Relaxed structures from a DFT study of gaseous InH2(OSiMe3); name: dihydrido(trimethylsiloxo)indium

They can include metastable forms and fragments. An ion may have rearranged or come apart. Learned potentials proposed many of the starting structures.

The neutral form of InH2(OSiMe3) (3 C, 11 H, 1 In, 1 O and 1 Si atoms, singlet), relaxed in ωB97X-D3(BJ):
17
pbc="F F F"
In -2.938 0.188 -0.482
H -4.155 -0.515 -1.446
H -2.96 1.41 0.716
C 0.183 -0.491 1.718
Si 0.278 -0.201 -0.133
C 1.623 -1.266 -0.871
C 0.666 1.61 -0.432
O -1.151 -0.591 -0.836
H -0.051 -1.544 1.941
H 1.139 -0.246 2.21
H -0.597 0.138 2.18
H 1.414 -2.334 -0.7
H 1.697 -1.106 -1.958
H 2.604 -1.035 -0.424
H 0.725 1.829 -1.51
H -0.109 2.261 0.007
H 1.63 1.892 0.022

The cation of InH2(OSiMe3) (3 C, 11 H, 1 In, 1 O and 1 Si atoms, charge +1, doublet), relaxed in ωB97X-D3(BJ):
17
pbc="F F F"
In -1.058 -1.013 3.091
H -2.715 -1.292 2.995
H 0.357 -0.995 4.004
C -0.177 -1.275 -1.585
Si -0.212 0.033 -0.286
C 1.951 0.401 -0.083
C -0.76 1.717 -0.799
O -0.489 -0.411 1.193
H 0.357 -2.176 -1.252
H -1.222 -1.559 -1.804
H 0.273 -0.905 -2.519
H 2.304 -0.592 0.217
H 1.958 1.184 0.682
H 2.132 0.707 -1.121
H -1.853 1.682 -0.954
H -0.55 2.474 -0.03
H -0.295 2.02 -1.749

The anion of InH2(OSiMe3) (3 C, 11 H, 1 In, 1 O and 1 Si atoms, charge -1, doublet), relaxed in ωB97X-D3(BJ):
17
pbc="F F F"
In -3.108 -0.199 -0.26
H -3.954 0.097 -1.803
H -2.856 1.274 0.731
C 0.202 -0.462 1.734
Si 0.202 -0.254 -0.144
C 1.676 -1.241 -0.802
C 0.571 1.567 -0.484
O -1.155 -0.749 -0.833
H 0.042 -1.519 2.007
H 1.154 -0.128 2.182
H -0.618 0.127 2.178
H 1.546 -2.315 -0.589
H 1.759 -1.124 -1.896
H 2.626 -0.91 -0.347
H 0.652 1.75 -1.569
H -0.251 2.191 -0.097
H 1.512 1.893 -0.007

The neutral form of InH(OSiMe3) (3 C, 10 H, 1 In, 1 O and 1 Si atoms, doublet), relaxed in ωB97X-D3(BJ):
16
pbc="F F F"
In -2.458 -0.343 -2.053
H -2.835 0.089 -3.722
C 0.299 -1.746 0.415
Si 0.136 0.068 -0.031
C 1.834 0.832 -0.187
C -0.822 0.933 1.329
O -0.645 0.23 -1.464
H 0.84 -1.878 1.366
H 0.849 -2.297 -0.366
H -0.692 -2.218 0.528
H 1.76 1.901 -0.444
H 2.397 0.746 0.757
H 2.417 0.335 -0.979
H -1.825 0.49 1.452
H -0.95 2.004 1.102
H -0.303 0.852 2.298

The cation of InH(OSiMe3) (3 C, 10 H, 1 In, 1 O and 1 Si atoms, charge +1, singlet), relaxed in ωB97X-D3(BJ):
16
pbc="F F F"
In -2.001 0.437 -1.813
H -3.495 1.056 -2.116
C 0.561 -1.869 0.598
Si 0.327 -0.192 -0.137
C 1.845 0.856 -0.164
C -1.11 0.724 0.72
O -0.285 -0.344 -1.714
H 0.931 -1.792 1.633
H 1.308 -2.436 0.019
H -0.372 -2.453 0.612
H 1.655 1.852 -0.593
H 2.243 0.993 0.855
H 2.629 0.371 -0.767
H -2.059 0.147 0.763
H -1.304 1.743 0.321
H -0.874 0.907 1.782

The anion of InH(OSiMe3) (3 C, 10 H, 1 In, 1 O and 1 Si atoms, charge -1, singlet), relaxed in ωB97X-D3(BJ):
16
pbc="F F F"
In 2.758 1.802 -1.103
H 1.188 2.852 -0.847
C -0.994 0.243 -1.361
Si 0.271 -0.226 -0.039
C -0.045 -2.049 0.377
C -0.168 0.756 1.515
O 1.786 -0.015 -0.512
H -0.871 1.308 -1.619
H -0.837 -0.354 -2.276
H -2.03 0.081 -1.017
H 0.147 -2.684 -0.504
H -1.085 -2.221 0.706
H 0.631 -2.382 1.183
H 0.492 0.47 2.353
H -1.214 0.588 1.826
H -0.028 1.831 1.317
